Relaxed structures from a DFT study of interstitial Na at the intrinsic stacking fault on (111) in SiC (F-43m)

They can include metastable forms, forms that only their symmetry keeps from distorting, and reference structures, such as a clean host or a free molecule. Many lattices were held, and may come from another functional. Learned potentials proposed many of the starting structures, and made any amorphous part.

A periodic cell with the fault and a point defect at one site (132 C, 1 Na and 132 Si atoms, charge +1), relaxed in r2SCAN:
265
Lattice="9.2362 -5.3325 0 0 10.6651 0 0 0 27.6685" pbc="T T T"
Na 3.078 1.777 0.629
C 7.69 -2.663 1.878
C 0.002 0.001 1.88
C 3.079 -0.032 1.902
C 6.156 0.001 1.88
C 9.23 0.004 1.878
C 1.512 2.682 1.902
C 4.645 2.681 1.902
C 7.703 2.669 1.878
C 3.079 5.33 1.88
C 6.163 5.336 1.878
C 1.539 7.991 1.878
C 4.618 7.991 1.878
Si 6.157 -3.555 2.517
Si 9.222 -3.556 2.523
Si 4.626 -0.901 2.523
Si 7.694 -0.887 2.515
Si 6.172 1.776 2.523
Si 7.7 4.445 2.516
Si 1.533 4.456 2.523
Si 4.625 4.456 2.523
Si 0 7.11 2.517
Si 3.079 7.106 2.515
Si 1.532 9.764 2.523
Si 3.079 1.777 2.738
C 6.157 -3.555 4.399
C 9.234 -3.558 4.407
C 4.621 -0.889 4.407
C 7.699 -0.89 4.398
C 6.16 1.775 4.407
C 1.541 4.447 4.407
C 4.617 4.447 4.407
C 7.695 4.442 4.399
C 0 7.11 4.399
C 3.079 7.112 4.399
C 1.536 9.776 4.407
C 3.079 1.777 4.523
Si 3.079 -1.778 5.037
Si 6.162 -1.78 5.037
Si 7.701 0.885 5.037
Si 0 3.555 5.037
Si 6.158 3.555 5.037
Si 9.231 3.553 5.037
Si 1.54 6.226 5.037
Si 4.618 6.226 5.037
Si 7.693 6.218 5.037
Si 1.513 0.874 5.072
Si 4.644 0.874 5.072
Si 3.079 3.585 5.072
C 3.079 -1.777 6.917
C 6.16 -1.778 6.917
C 1.532 0.885 6.937
C 4.625 0.885 6.937
C 7.699 0.887 6.917
C 0 3.555 6.917
C 3.079 3.564 6.937
C 6.157 3.555 6.917
C 9.234 3.554 6.917
C 1.54 6.224 6.917
C 4.617 6.224 6.917
C 7.695 6.22 6.917
Si 4.619 -2.665 7.549
Si 7.697 -2.668 7.549
Si 7.696 2.665 7.549
Si 0.002 5.333 7.548
Si 6.156 5.333 7.549
Si 1.538 8 7.548
Si 3.079 -0.003 7.557
Si 6.165 -0.004 7.557
Si 1.536 2.668 7.557
Si 4.621 2.668 7.557
Si 3.079 5.341 7.557
Si 9.229 5.328 7.557
C 4.618 -2.665 9.429
C 7.697 -2.666 9.429
C 3.079 0 9.433
C 6.16 -0.001 9.434
C 1.539 2.667 9.433
C 4.619 2.667 9.433
C 7.696 2.666 9.429
C 0.001 5.333 9.429
C 3.079 5.337 9.434
C 6.156 5.333 9.429
C 9.233 5.331 9.434
C 1.539 8 9.429
Si 6.157 -3.555 10.057
Si 9.235 -3.555 10.06
Si 1.538 -0.889 10.06
Si 4.619 -0.889 10.06
Si 7.699 -0.89 10.059
Si 3.079 1.778 10.06
Si 6.158 1.777 10.06
Si 1.539 4.446 10.06
Si 4.618 4.446 10.06
Si 7.694 4.443 10.059
Si 0 7.11 10.057
Si 3.079 7.113 10.059
C 6.157 -3.554 11.938
C 1.539 -0.888 11.939
C 4.618 -0.888 11.939
C 7.698 -0.889 11.939
C -0.001 1.778 11.939
C 3.079 1.778 11.94
C 6.158 1.778 11.939
C 1.539 4.445 11.939
C 4.618 4.445 11.939
C 7.695 4.444 11.939
C 0 7.111 11.938
C 3.078 7.112 11.939
Si 7.696 -4.443 12.57
Si 3.078 -1.776 12.571
Si 6.158 -1.777 12.57
Si 1.539 0.889 12.57
Si 4.618 0.889 12.57
Si 7.697 0.889 12.57
Si 0 3.556 12.571
Si 3.079 3.556 12.57
Si 6.157 3.556 12.571
Si 1.539 6.223 12.57
Si 4.618 6.223 12.57
Si -0.001 8.888 12.57
C 7.696 -4.443 14.457
C 3.078 -1.776 14.458
C 6.157 -1.777 14.457
C 1.539 0.889 14.457
C 4.618 0.889 14.457
C 7.697 0.889 14.457
C 0 3.556 14.457
C 3.079 3.556 14.457
C 6.157 3.556 14.458
C 1.539 6.222 14.457
C 4.618 6.222 14.457
C 0 8.888 14.457
Si 6.157 -3.554 15.085
Si 1.539 -0.888 15.085
Si 4.618 -0.888 15.085
Si 7.697 -0.888 15.085
Si 0 1.778 15.085
Si 3.079 1.778 15.084
Si 6.157 1.778 15.085
Si 1.539 4.445 15.085
Si 4.618 4.445 15.085
Si 7.696 4.444 15.085
Si 0 7.111 15.085
Si 3.078 7.111 15.085
C 6.157 -3.555 16.974
C 1.539 -0.888 16.975
C 4.618 -0.888 16.974
C 7.696 -0.888 16.975
C 0 1.778 16.974
C 3.079 1.778 16.973
C 6.157 1.778 16.974
C 1.539 4.444 16.974
C 4.618 4.444 16.974
C 7.697 4.444 16.975
C 0 7.111 16.974
C 3.079 7.11 16.975
Si 7.697 -4.443 17.595
Si 3.079 -1.777 17.595
Si 6.157 -1.777 17.595
Si 1.54 0.89 17.594
Si 4.617 0.89 17.594
Si 7.697 0.889 17.595
Si 0 3.556 17.595
Si 3.079 3.555 17.594
Si 6.157 3.556 17.595
Si 1.539 6.222 17.595
Si 4.618 6.222 17.595
Si 0 8.888 17.595
C 7.697 -4.443 19.482
C 3.079 -1.778 19.482
C 6.157 -1.777 19.482
C 1.54 0.889 19.481
C 4.617 0.889 19.481
C 7.696 0.889 19.482
C 0 3.555 19.482
C 3.079 3.554 19.481
C 6.158 3.555 19.483
C 1.539 6.221 19.482
C 4.618 6.221 19.482
C 0.001 8.888 19.482
Si 4.618 -2.667 20.103
Si 7.696 -2.665 20.102
Si 0.002 0.001 20.1
Si 3.079 0 20.102
Si 6.156 0.001 20.1
Si 9.235 0.001 20.103
Si 1.539 2.666 20.102
Si 4.618 2.666 20.102
Si 7.698 2.667 20.103
Si 3.079 5.331 20.1
Si 6.158 5.333 20.102
Si 1.539 7.998 20.103
C 7.695 -2.664 21.993
C 0.004 0.002 21.99
C 3.079 0 21.992
C 6.153 0.002 21.99
C 9.234 0.001 21.993
C 1.539 2.666 21.992
C 4.618 2.666 21.992
C 7.699 2.668 21.993
C 3.079 5.328 21.99
C 6.16 5.333 21.993
C 1.54 7.996 21.993
C 4.617 7.996 21.993
Si 6.157 -3.555 22.614
Si 9.235 -3.553 22.608
Si 4.617 -0.891 22.609
Si 7.69 -0.885 22.606
Si 3.079 1.777 22.613
Si 6.158 1.78 22.609
Si 1.537 4.443 22.609
Si 4.62 4.443 22.608
Si 7.704 4.448 22.606
Si 0 7.11 22.614
Si 3.079 7.102 22.606
Si 1.541 9.774 22.609
C 6.157 -3.555 24.509
C 9.234 -3.549 24.502
C 4.614 -0.895 24.502
C 7.68 -0.879 24.496
C 3.078 1.777 24.507
C 6.16 1.784 24.502
C 1.532 4.442 24.502
C 4.625 4.442 24.502
C 7.714 4.453 24.496
C 0 7.11 24.509
C 3.079 7.09 24.496
C 1.544 9.771 24.502
Si 7.699 -4.438 25.129
Si 6.151 -1.779 25.129
Si 9.213 -1.764 25.093
Si 1.535 0.886 25.117
Si 4.622 0.886 25.117
Si 7.694 0.895 25.129
Si 3.079 3.56 25.117
Si 6.181 3.568 25.093
Si 1.535 6.216 25.129
Si 4.623 6.216 25.129
Si 0.007 8.886 25.129
Si 3.079 8.86 25.093
C 7.705 -4.428 27.025
C 6.139 -1.779 27.025
C 9.138 -1.721 26.985
C 1.517 0.876 27.005
C 4.64 0.876 27.005
C 7.688 0.905 27.025
C 3.079 3.58 27.005
C 6.255 3.611 26.986
C 1.529 6.205 27.025
C 4.628 6.205 27.025
C 3.079 8.774 26.986
C 0.019 8.886 27.025
Si 3.079 -0.208 27.581
Si 1.36 2.77 27.58
Si 4.797 2.769 27.58
Si 7.658 -2.663 27.661
Si 6.163 -0.004 27.658
Si 9.213 0.032 27.661
Si 7.736 2.669 27.661
Si 3.079 5.339 27.658
Si 9.23 5.329 27.658
Si 6.18 5.364 27.661
Si 1.523 7.963 27.661
Si 4.634 7.963 27.661

A periodic cell with the fault and a point defect at one site (132 C, 1 Na and 132 Si atoms, charge +1), relaxed in r2SCAN:
265
Lattice="9.2362 -5.3325 0 0 10.6651 0 0 0 27.6685" pbc="T T T"
Na 1.539 0.89 1.241
C 7.665 -2.647 1.881
C 3.158 -0.045 1.915
C 6.168 0.002 1.88
C 9.23 0.009 1.88
C 4.65 2.686 1.881
C 7.693 2.658 1.88
C 1.539 2.759 1.915
C 3.085 5.342 1.88
C 6.147 5.335 1.88
C 9.156 5.287 1.915
C 1.539 7.963 1.881
C 4.622 7.99 1.88
Si 4.664 -0.914 2.535
Si 7.696 -0.873 2.519
Si 6.171 1.771 2.519
Si 9.224 1.771 2.519
Si 7.651 4.418 2.535
Si 1.539 4.498 2.535
Si 4.619 4.46 2.519
Si 3.091 7.103 2.519
Si 6.144 7.104 2.519
Si 9.139 -3.498 2.597
Si 3.176 1.835 2.597
Si 1.539 9.665 2.597
C 9.224 -3.547 4.441
C 4.63 -0.894 4.416
C 7.699 -0.887 4.403
C 3.091 1.785 4.441
C 6.158 1.776 4.403
C 9.234 1.779 4.403
C 4.617 4.446 4.403
C 7.686 4.438 4.416
C 1.54 4.457 4.416
C 3.081 7.112 4.403
C 6.157 7.109 4.403
C 1.54 9.763 4.441
Si 6.165 -1.781 5.046
Si 1.54 0.889 5.046
Si 7.697 0.89 5.04
Si 6.15 3.552 5.045
Si 1.54 6.231 5.046
Si 4.618 6.222 5.04
Si 3.093 -1.785 5.054
Si 4.633 0.882 5.054
Si 9.223 3.547 5.054
Si 0 3.572 5.054
Si 3.079 3.572 5.054
Si 7.683 6.214 5.054
C 3.083 -1.779 6.927
C 6.162 -1.78 6.923
C 1.54 0.889 6.921
C 4.622 0.887 6.927
C 7.697 0.889 6.919
C 0.001 3.56 6.927
C 3.079 3.56 6.927
C 6.154 3.553 6.923
C 9.233 3.554 6.927
C 1.54 6.227 6.923
C 4.619 6.222 6.919
C 7.694 6.219 6.927
Si 4.622 -2.668 7.555
Si 7.698 -2.667 7.556
Si 3.081 -0.001 7.554
Si 6.161 -0.002 7.555
Si 1.54 2.669 7.554
Si 4.618 2.666 7.556
Si 7.694 2.665 7.555
Si 0.001 5.337 7.555
Si 3.079 5.337 7.555
Si 6.155 5.331 7.555
Si 9.235 5.332 7.554
Si 1.54 8 7.556
C 4.62 -2.667 9.432
C 7.698 -2.667 9.433
C 0.001 0 9.432
C 3.079 0 9.432
C 6.159 -0.001 9.432
C 1.54 2.666 9.432
C 4.618 2.666 9.433
C 7.696 2.666 9.432
C 0.001 5.334 9.433
C 3.079 5.334 9.433
C 6.157 5.332 9.432
C 1.54 8 9.433
Si 6.159 -3.556 10.061
Si 1.54 -0.888 10.061
Si 4.619 -0.889 10.06
Si 7.698 -0.889 10.061
Si 0.001 1.777 10.061
Si 3.079 1.777 10.061
Si 6.157 1.777 10.061
Si 1.54 4.445 10.06
Si 4.618 4.444 10.061
Si 7.697 4.443 10.06
Si 0 7.111 10.061
Si 3.08 7.111 10.061
C 6.158 -3.555 11.94
C 1.54 -0.889 11.94
C 4.619 -0.889 11.939
C 7.698 -0.889 11.94
C 0.001 1.777 11.94
C 3.079 1.777 11.94
C 6.158 1.777 11.94
C 1.54 4.444 11.939
C 4.618 4.444 11.94
C 7.697 4.444 11.939
C 0 7.11 11.94
C 3.079 7.11 11.94
Si 7.697 -4.444 12.571
Si 3.079 -1.777 12.571
Si 6.158 -1.778 12.571
Si 1.54 0.889 12.571
Si 4.618 0.889 12.571
Si 7.697 0.889 12.571
Si 0.001 3.555 12.571
Si 3.079 3.555 12.571
Si 6.158 3.555 12.571
Si 1.54 6.221 12.571
Si 4.619 6.221 12.571
Si 0 8.888 12.571
C 7.697 -4.444 14.457
C 3.079 -1.778 14.457
C 6.158 -1.777 14.457
C 1.539 0.889 14.457
C 4.618 0.889 14.457
C 7.697 0.889 14.457
C 0 3.555 14.457
C 3.079 3.555 14.457
C 6.158 3.555 14.457
C 1.54 6.221 14.457
C 4.618 6.221 14.457
C 0 8.888 14.457
Si 6.158 -3.555 15.085
Si 1.539 -0.889 15.085
Si 4.618 -0.889 15.085
Si 7.697 -0.889 15.085
Si 0 1.777 15.085
Si 3.079 1.777 15.085
Si 6.158 1.778 15.085
Si 1.539 4.444 15.085
Si 4.618 4.444 15.085
Si 7.697 4.444 15.085
Si 0 7.11 15.085
Si 3.079 7.11 15.085
C 6.157 -3.555 16.974
C 1.539 -0.888 16.974
C 4.618 -0.888 16.973
C 7.696 -0.888 16.974
C 0 1.778 16.973
C 3.078 1.778 16.973
C 6.157 1.778 16.974
C 1.539 4.444 16.973
C 4.618 4.444 16.974
C 7.697 4.444 16.973
C 0 7.11 16.974
C 3.078 7.11 16.974
Si 7.697 -4.443 17.594
Si 3.078 -1.777 17.594
Si 6.157 -1.777 17.594
Si 1.539 0.889 17.595
Si 4.618 0.889 17.594
Si 7.697 0.889 17.595
Si 0 3.555 17.594
Si 3.079 3.555 17.594
Si 6.158 3.556 17.594
Si 1.539 6.221 17.594
Si 4.618 6.222 17.595
Si 0 8.888 17.594
C 7.696 -4.443 19.48
C 3.078 -1.777 19.48
C 6.156 -1.776 19.48
C 9.235 -1.777 19.48
C 1.539 0.889 19.481
C 4.618 0.89 19.48
C 7.696 0.889 19.481
C 3.079 3.555 19.48
C 6.158 3.556 19.48
C 1.539 6.22 19.48
C 4.618 6.222 19.481
C 0 8.888 19.48
Si 4.617 -2.665 20.101
Si 7.695 -2.665 20.099
Si -0.001 0.001 20.1
Si 3.079 0.001 20.1
Si 6.156 0.001 20.101
Si 1.539 2.667 20.1
Si 4.619 2.668 20.099
Si 7.697 2.667 20.101
Si -0.001 5.332 20.101
Si 3.078 5.332 20.101
Si 6.158 5.334 20.101
Si 1.539 7.998 20.099
C 4.615 -2.665 21.99
C 7.692 -2.663 21.987
C -0.001 0.001 21.989
C 3.079 0.001 21.989
C 6.155 0.003 21.991
C 9.235 -0.001 21.991
C 1.539 2.668 21.989
C 4.622 2.67 21.987
C 7.699 2.668 21.991
C 3.079 5.331 21.991
C 6.159 5.335 21.991
C 1.539 7.995 21.987
Si 6.154 -3.552 22.608
Si 9.231 -3.551 22.601
Si 4.618 -0.888 22.61
Si 7.693 -0.886 22.608
Si 3.083 1.782 22.601
Si 6.16 1.781 22.608
Si 1.539 4.445 22.61
Si 4.621 4.446 22.608
Si 7.696 4.445 22.61
Si 0 7.107 22.608
Si 3.078 7.107 22.608
Si 1.539 9.772 22.601
C 6.151 -3.549 24.5
C 9.227 -3.549 24.49
C 4.617 -0.887 24.504
C 7.69 -0.884 24.5
C 3.088 1.784 24.49
C 6.163 1.783 24.5
C 1.539 4.445 24.504
C 4.625 4.448 24.5
C 7.697 4.445 24.504
C 0 7.104 24.5
C 3.078 7.104 24.5
C 1.539 9.767 24.49
Si 7.686 -4.438 25.11
Si 6.156 -1.775 25.128
Si 9.227 -1.769 25.11
Si 1.539 0.89 25.069
Si 4.629 0.895 25.109
Si 7.696 0.89 25.127
Si 9.234 3.545 25.11
Si 3.088 3.563 25.109
Si 6.159 3.557 25.128
Si 1.539 6.221 25.128
Si 4.618 6.223 25.127
Si 3.08 8.877 25.109
C 1.539 0.89 26.922
C 6.159 -1.777 27.026
C 9.213 -1.748 27.005
C 4.654 0.896 27.005
C 7.697 0.89 27.023
C 9.223 3.522 27.005
C 3.102 3.584 27.005
C 6.156 3.555 27.026
C 1.539 6.224 27.026
C 4.618 6.222 27.023
C 7.661 6.229 27.005
C 3.091 8.854 27.005
Si 3.179 -0.057 27.569
Si 1.539 2.784 27.569
Si 9.135 5.276 27.57
Si 7.692 -2.663 27.654
Si 6.176 -0.004 27.657
Si 9.231 0.02 27.657
Si 4.622 2.67 27.654
Si 7.683 2.653 27.657
Si 6.138 5.329 27.657
Si 3.084 5.353 27.657
Si 1.539 7.995 27.654
Si 4.632 7.986 27.657

A periodic cell with the fault and a point defect at one site (132 C, 1 Na and 132 Si atoms, charge +1), relaxed in r2SCAN:
265
Lattice="9.2362 -5.3325 0 0 10.6651 0 0 0 27.6685" pbc="T T T"
C 4.617 -2.666 1.872
C 7.697 -2.666 1.873
C 0.001 0.001 1.871
C 3.078 0.001 1.871
C 6.157 0.001 1.872
C 1.539 2.665 1.871
C 4.619 2.667 1.873
C 7.698 2.667 1.872
C 0 5.332 1.872
C 3.079 5.332 1.872
C 6.158 5.333 1.872
C 1.539 7.999 1.873
Si 6.157 -3.554 2.492
Si 1.539 -0.888 2.491
Si 4.616 -0.888 2.49
Si 7.696 -0.888 2.492
Si 0 1.778 2.491
Si 3.079 1.778 2.491
Si 6.158 1.778 2.492
Si 1.539 4.442 2.49
Si 4.619 4.444 2.492
Si 7.699 4.445 2.49
Si 0 7.109 2.492
Si 3.079 7.109 2.492
C 6.156 -3.553 4.382
C 1.54 -0.889 4.381
C 4.614 -0.886 4.379
C 7.694 -0.888 4.382
C 0 1.778 4.381
C 3.079 1.778 4.381
C 6.16 1.78 4.382
C 1.539 4.439 4.379
C 4.621 4.444 4.382
C 7.701 4.446 4.379
C 0.001 7.108 4.382
C 3.078 7.107 4.382
Si 7.696 -4.441 4.997
Si 6.15 -1.773 4.995
Si 9.234 -1.778 4.997
Si 1.54 0.889 5.001
Si 4.619 0.891 4.997
Si 7.697 0.889 5.003
Si 3.081 3.555 4.997
Si 6.165 3.559 4.995
Si 1.539 6.213 4.995
Si 4.618 6.221 5.003
Si 0.002 8.886 4.997
Si 3.078 8.886 4.997
C 7.694 -4.437 6.89
C 6.14 -1.768 6.884
C 9.229 -1.779 6.89
C 1.54 0.889 6.895
C 4.621 0.895 6.89
C 7.697 0.889 6.897
C 3.086 3.554 6.89
C 6.175 3.565 6.884
C 1.539 6.202 6.884
C 4.618 6.221 6.897
C 0.005 8.882 6.89
C 3.074 8.882 6.89
Si 7.674 -2.653 7.48
Si 3.084 -0.003 7.504
Si 6.155 0.006 7.516
Si 9.232 -0.006 7.516
Si 1.54 2.672 7.504
Si 4.642 2.68 7.48
Si 7.704 2.665 7.516
Si 3.083 5.327 7.516
Si 6.16 5.339 7.516
Si 9.232 5.33 7.504
Si 1.539 7.972 7.48
Si 4.611 7.998 7.516
C 7.599 -2.61 9.372
C 3.101 -0.012 9.391
C 6.149 0.017 9.412
C 9.226 -0.016 9.412
C 1.539 2.692 9.391
C 4.716 2.723 9.372
C 7.716 2.666 9.412
C 3.089 5.317 9.412
C 6.166 5.349 9.412
C 9.215 5.32 9.391
C 1.539 7.886 9.372
C 4.599 7.998 9.412
Si 9.057 -3.452 9.965
Si 4.624 -0.892 10.045
Si 7.674 -0.857 10.046
Si 9.22 1.742 10.046
Si 6.197 1.781 10.046
Si 3.258 1.881 9.965
Si 7.692 4.441 10.045
Si 1.539 4.45 10.045
Si 4.641 4.476 10.047
Si 3.095 7.074 10.046
Si 6.118 7.114 10.046
Si 1.54 9.57 9.966
Na 1.539 0.889 10.684
C 6.15 -3.551 11.93
C 4.614 -0.887 11.935
C 7.689 -0.885 11.93
C 6.165 1.782 11.93
C 1.539 4.44 11.935
C 4.625 4.448 11.931
C 7.7 4.446 11.935
C 0 7.102 11.93
C 3.079 7.102 11.93
C 9.208 -3.539 11.953
C 3.107 1.794 11.953
C 1.539 9.745 11.953
Si 6.153 -1.775 12.573
Si 9.227 -1.766 12.58
Si 4.633 0.891 12.58
Si 7.697 0.889 12.573
Si 9.231 3.542 12.58
Si 3.088 3.566 12.58
Si 6.162 3.558 12.573
Si 1.539 6.216 12.573
Si 4.618 6.221 12.573
Si 7.682 6.224 12.581
Si 3.084 8.874 12.581
Si 1.539 0.889 12.795
C 7.695 -4.444 14.469
C 3.08 -1.778 14.469
C 6.157 -1.777 14.461
C 4.619 0.889 14.469
C 7.697 0.889 14.46
C 0 3.557 14.469
C 3.079 3.557 14.469
C 6.158 3.556 14.461
C 9.235 3.554 14.469
C 1.539 6.222 14.461
C 4.618 6.222 14.46
C 1.539 0.889 14.582
Si 6.154 -3.554 15.102
Si 9.21 -3.54 15.137
Si 4.62 -0.89 15.106
Si 7.694 -0.886 15.102
Si 3.104 1.793 15.137
Si 6.161 1.779 15.102
Si 9.235 1.774 15.102
Si 1.539 4.447 15.106
Si 4.621 4.447 15.102
Si 7.694 4.443 15.106
Si 3.079 7.107 15.102
Si 1.539 9.747 15.137
C 6.156 -3.554 16.988
C 9.229 -3.551 17.008
C 4.617 -0.888 16.991
C 7.695 -0.887 16.988
C 3.085 1.782 17.008
C 6.159 1.779 16.988
C 1.539 4.444 16.991
C 4.619 4.445 16.988
C 7.697 4.445 16.991
C -0.001 7.109 16.988
C 3.079 7.109 16.988
C 1.539 9.769 17.008
Si 6.157 -1.777 17.62
Si 9.234 -1.771 17.626
Si 1.539 0.889 17.628
Si 4.624 0.888 17.627
Si 7.697 0.889 17.619
Si 3.08 3.561 17.627
Si 6.157 3.556 17.62
Si 9.232 3.551 17.627
Si 1.539 6.222 17.62
Si 4.618 6.222 17.619
Si 7.691 6.221 17.627
Si 3.082 8.884 17.627
C 3.08 -1.778 19.503
C 6.158 -1.777 19.499
C 1.539 0.889 19.503
C 4.62 0.889 19.503
C 7.696 0.889 19.499
C -0.001 3.558 19.503
C 3.079 3.558 19.503
C 6.156 3.555 19.499
C 9.234 3.554 19.503
C 1.539 6.223 19.499
C 4.618 6.222 19.499
C 7.694 6.221 19.503
Si 9.235 -5.333 20.131
Si 4.619 -2.666 20.13
Si 7.696 -2.665 20.13
Si 3.08 0 20.131
Si 6.158 0 20.13
Si 1.539 2.668 20.131
Si 4.618 2.667 20.13
Si 7.695 2.666 20.13
Si 0 5.335 20.13
Si 3.078 5.335 20.13
Si 6.156 5.332 20.13
Si 1.539 7.999 20.13
C 4.619 -2.666 22.011
C 7.696 -2.666 22.011
C -0.001 0.001 22.012
C 3.079 0.001 22.012
C 6.158 0 22.011
C 1.539 2.667 22.012
C 4.618 2.667 22.011
C 7.696 2.667 22.011
C 0 5.334 22.011
C 3.078 5.334 22.011
C 6.156 5.333 22.011
C 1.539 7.999 22.011
Si 6.157 -3.555 22.638
Si 1.539 -0.888 22.638
Si 4.618 -0.888 22.638
Si 7.697 -0.888 22.638
Si 0 1.778 22.638
Si 3.079 1.778 22.638
Si 6.157 1.778 22.638
Si 1.539 4.445 22.638
Si 4.617 4.445 22.638
Si 7.696 4.444 22.638
Si -0.001 7.111 22.638
Si 3.079 7.111 22.638
C 6.157 -3.555 24.521
C 1.539 -0.888 24.521
C 4.618 -0.888 24.521
C 7.697 -0.888 24.521
C 0 1.778 24.521
C 3.079 1.778 24.521
C 6.157 1.778 24.521
C 1.539 4.445 24.521
C 4.618 4.444 24.521
C 7.697 4.444 24.521
C 0 7.111 24.521
C 3.079 7.111 24.521
Si 7.697 -4.443 25.145
Si 3.079 -1.777 25.145
Si 6.157 -1.777 25.145
Si 1.539 0.889 25.144
Si 4.618 0.889 25.145
Si 7.697 0.889 25.145
Si 0 3.556 25.145
Si 3.079 3.556 25.145
Si 6.157 3.556 25.145
Si 1.539 6.222 25.145
Si 4.618 6.222 25.145
Si 0 8.888 25.145
C 7.697 -4.443 27.031
C 3.079 -1.777 27.031
C 6.157 -1.777 27.031
C 1.539 0.889 27.029
C 4.618 0.889 27.031
C 7.697 0.889 27.031
C 0 3.555 27.031
C 3.079 3.555 27.031
C 6.158 3.556 27.031
C 1.539 6.222 27.031
C 4.618 6.222 27.031
C 0 8.888 27.031
Si 4.618 -2.666 27.653
Si 7.697 -2.666 27.653
Si 0.001 0.001 27.652
Si 3.078 0.001 27.652
Si 6.157 0.001 27.653
Si 1.539 2.666 27.652
Si 4.618 2.667 27.653
Si 7.697 2.667 27.653
Si 0 5.333 27.653
Si 3.079 5.333 27.653
Si 6.158 5.333 27.653
Si 1.539 7.999 27.653
